Relaxed point defects in IrScSb2Sr4O12 (R-3)

Each is one defect in a periodic cell, named by the atoms that it adds and removes. Nearby atoms may have rearranged, and its site needn't be the most stable one. Unless it was free, the lattice is the bulk crystal's, which may come from another functional.

Sb in place of one Ir atom (Ir2O36Sb7Sc3Sr12, charge +2), loosely relaxed in r2SCAN:
60
Lattice="-2.8542 -1.6479 -9.1141 -8.5626 -4.9436 0 -8.5626 4.9436 0" pbc="T T T"
Ir -14.273 -1.649 -9.107
O -10.187 -5.507 -8.008
O -13.881 -3.36 -7.976
O -8.244 -3.403 -8.042
Sr -5.771 -3.312 -7.98
Sr -11.393 -3.221 -7.982
O -15.945 -1.134 -7.971
O -4.392 -1.116 -7.994
O -10.235 -1.029 -8.038
O -12.982 -0.465 -7.963
O -7.193 -0.499 -8.041
Sr -8.519 1.589 -7.99
O -11.11 1.709 -7.978
Sb -17.126 -0.013 -6.854
Sb -11.423 0.008 -6.838
Sb -5.694 0.005 -6.84
O -9.808 -3.893 -5.772
Sr -14.262 -1.652 -5.783
Sr -8.562 -1.639 -5.755
O -5.982 -1.62 -5.782
O -9.88 0.571 -5.77
O -12.735 -4.413 -5.729
O -17.442 -1.587 -5.731
O -11.677 -1.608 -5.746
O -15.596 0.55 -5.747
O -12.641 1.044 -5.713
O -6.958 1.038 -5.747
Sr -11.423 3.291 -5.62
Sc -11.424 -3.295 -4.556
Sc -5.708 -3.295 -4.558
Sc -8.556 1.649 -4.56
Sr -8.556 -4.937 -3.498
O -13.023 -2.686 -3.37
O -7.34 -2.689 -3.405
O -4.384 -2.197 -3.37
O -2.536 -0.059 -3.387
Sr -11.418 -0.005 -3.364
O -8.303 -0.038 -3.369
O -7.244 2.766 -3.389
O -10.099 -2.216 -3.348
O -13.998 -0.027 -3.335
Sr -5.719 0.004 -3.335
O -10.171 2.247 -3.346
Sb -14.286 -1.652 -2.277
Sb -8.557 -1.655 -2.279
Sb -2.853 -1.634 -2.265
O -6.997 -1.182 -1.155
O -8.871 -3.356 -1.139
Sr -11.462 -3.235 -1.126
O -12.787 -1.148 -1.076
O -9.742 -0.619 -1.075
O -15.588 -0.53 -1.124
O -4.035 -0.512 -1.148
Sr -8.587 1.573 -1.134
Sr -14.209 1.663 -1.137
O -6.1 1.715 -1.14
O -11.734 1.755 -1.078
O -9.793 3.861 -1.107
Sb -8.562 -4.943 -0.001
Ir -5.707 0.002 -0.011

Sb in place of one Ir atom (Ir2O36Sb7Sc3Sr12, charge +1, atomic moments summing to 0.9 μB), loosely relaxed in r2SCAN:
60
Lattice="-2.8542 -1.6479 -9.1141 -8.5626 -4.9436 0 -8.5626 4.9436 0" pbc="T T T"
Ir -14.271 -1.649 -9.105
O -10.122 -5.467 -7.976
O -8.214 -3.375 -8.015
O -13.883 -3.349 -7.966
Sr -5.753 -3.309 -7.998
Sr -11.403 -3.241 -8.004
O -15.932 -1.138 -7.961
O -10.24 -1.074 -8.02
O -4.468 -1.083 -7.965
O -12.999 -0.466 -7.953
O -7.237 -0.481 -8.017
Sr -8.529 1.604 -8.007
O -11.098 1.626 -7.95
Sb -17.113 -0.001 -6.843
Sb -11.423 -0.009 -6.826
Sb -5.713 0.01 -6.829
Sr -14.265 -1.655 -5.785
O -11.708 -1.624 -5.75
Sr -8.559 -1.64 -5.756
O -6.013 -1.61 -5.753
O -12.75 -4.415 -5.706
O -9.783 -3.876 -5.736
O -17.442 -1.579 -5.711
O -15.581 0.539 -5.739
O -9.876 0.53 -5.734
O -12.633 1.048 -5.698
O -6.966 1.057 -5.749
Sr -2.864 -1.651 -5.637
Sc -11.417 -3.299 -4.558
Sc -5.709 -3.295 -4.559
Sc -8.563 1.653 -4.559
Sr -8.553 -4.939 -3.48
O -13.014 -2.705 -3.367
O -7.347 -2.694 -3.42
O -10.105 -2.176 -3.382
O -4.399 -2.186 -3.379
O -2.537 -0.067 -3.406
O -13.967 -0.037 -3.365
Sr -11.421 -0.006 -3.362
O -8.273 -0.022 -3.366
O -10.196 2.23 -3.382
O -7.23 2.768 -3.412
Sr -5.715 0.008 -3.332
Sb -14.267 -1.656 -2.288
Sb -8.557 -1.638 -2.291
Sb -2.866 -1.645 -2.275
O -8.881 -3.273 -1.168
O -6.981 -1.181 -1.165
O -15.512 -0.563 -1.152
O -4.049 -0.508 -1.157
Sr -11.451 -3.251 -1.11
O -12.743 -1.166 -1.1
O -9.739 -0.575 -1.095
Sr -8.578 1.594 -1.113
Sr -14.227 1.662 -1.119
O -11.765 1.728 -1.103
O -6.098 1.704 -1.15
O -9.858 3.82 -1.14
Ir -5.709 0.003 -0.013
Sb 0 0 -0.001
